Relaxed structures: Fm-3m Au(111) on R-3m Bi2Te3(0001)

7 cells of Au(111) on 3 of Bi2Te3(0001), with [2-31] along [10-10]; the film is strained by −1.1% and −1.1% in the plane and +1.5% along its normal. The learned potential PET-MAD placed the film on the substrate, for up to three pairs of terminations. DFT then relaxed up to 6 Å on each side of the interface, with the rest of the substrate held and the rest of the film rigid, and the same atoms of each slab alone.

The interface (Au35Bi18Te27), relaxed in r2SCAN+rVV10:
80
Lattice="0 7.6092 0 -6.5898 -3.8046 0 0 0 56" pbc="T T F"
Te -6.583 -3.8 7.515
Te -4.386 0.005 7.515
Te -2.189 3.81 7.515
Bi -4.386 -2.531 9.222
Bi -6.583 1.273 9.222
Bi -2.19 1.273 9.222
Te -6.586 -1.264 11.286
Te -2.193 -1.264 11.286
Te -4.39 2.54 11.286
Bi -4.393 0 13.322
Bi 0 0 13.322
Bi -2.197 3.805 13.322
Te -4.393 -2.536 15.041
Te -2.197 1.268 15.041
Te 0 5.073 15.041
Te -2.197 -1.268 18.054
Te -4.393 2.536 18.054
Te 0 2.536 18.054
Bi -4.393 0 19.773
Bi 0 0 19.773
Bi -2.197 3.805 19.773
Te -4.393 -2.536 21.811
Te -2.197 1.268 21.811
Te 0 5.073 21.811
Bi -2.197 -1.268 23.849
Bi -4.393 2.536 23.849
Bi 0 2.536 23.849
Te -4.393 0 25.568
Te 0 0 25.568
Te -2.197 3.805 25.568
Te -4.393 -2.536 28.581
Te -2.197 1.268 28.581
Te 0 5.073 28.581
Bi -2.197 -1.268 30.3
Bi -4.393 2.536 30.3
Bi 0 2.536 30.3
Te -4.405 -0.015 32.339
Te -0.005 0.017 32.345
Te -2.177 3.797 32.344
Bi -2.239 1.24 34.383
Bi -4.358 5.044 34.371
Bi -0.004 5.115 34.378
Te -0.005 2.532 36.02
Te -4.4 2.535 36.215
Te -2.203 6.335 36.22
Au -3.812 -0.77 38.784
Au -0.959 -0.241 38.782
Au -5.699 1.386 38.801
Au -2.856 1.92 38.798
Au -0.041 2.475 38.772
Au -4.74 4.119 38.79
Au -1.929 4.635 38.785
Au -6.304 -2.962 41.191
Au -5.358 -0.247 41.196
Au -2.538 0.301 41.207
Au -4.418 2.474 41.232
Au -1.589 3.02 41.193
Au -3.48 5.187 41.205
Au -0.653 5.735 41.208
Au -5.036 -1.885 43.586
Au -4.095 0.832 43.586
Au -1.271 1.376 43.586
Au -5.978 3.006 43.586
Au -3.153 3.55 43.586
Au -0.329 4.093 43.586
Au -2.212 6.267 43.586
Au -3.778 -0.8 45.998
Au -0.954 -0.256 45.998
Au -5.661 1.374 45.998
Au -2.837 1.918 45.998
Au -0.012 2.461 45.998
Au -4.719 4.092 45.998
Au -1.895 4.635 45.998
Au -6.291 -2.974 48.47
Au -5.35 -0.256 48.47
Au -2.525 0.287 48.47
Au -4.408 2.461 48.47
Au -1.584 3.005 48.47
Au -3.467 5.179 48.47
Au -0.643 5.723 48.47

The strained slab of Fm-3m Au(111) alone (Au35), relaxed in r2SCAN+rVV10:
35
Lattice="0 7.6092 0 -6.5898 -3.8046 0 0 0 23.04" pbc="T T F"
Au -3.822 -0.776 6.705
Au -0.997 -0.233 6.705
Au -5.705 1.398 6.705
Au -2.88 1.941 6.705
Au -0.056 2.485 6.705
Au -4.763 4.115 6.705
Au -1.939 4.659 6.705
Au -6.316 -2.948 9.14
Au -5.375 -0.231 9.14
Au -2.551 0.313 9.14
Au -4.434 2.487 9.14
Au -1.609 3.031 9.14
Au -3.492 5.204 9.14
Au -0.668 5.748 9.14
Au -5.049 -1.867 11.523
Au -4.107 0.851 11.523
Au -1.283 1.394 11.523
Au -5.99 3.025 11.523
Au -3.166 3.568 11.523
Au -0.342 4.112 11.523
Au -2.225 6.286 11.523
Au -3.791 -0.781 13.935
Au -0.966 -0.238 13.935
Au -5.673 1.393 13.935
Au -2.849 1.936 13.935
Au -0.025 2.48 13.935
Au -4.732 4.11 13.935
Au -1.908 4.654 13.935
Au -6.304 -2.955 16.407
Au -5.362 -0.238 16.407
Au -2.538 0.306 16.407
Au -4.421 2.48 16.407
Au -1.597 3.023 16.407
Au -3.48 5.197 16.407
Au -0.655 5.741 16.407
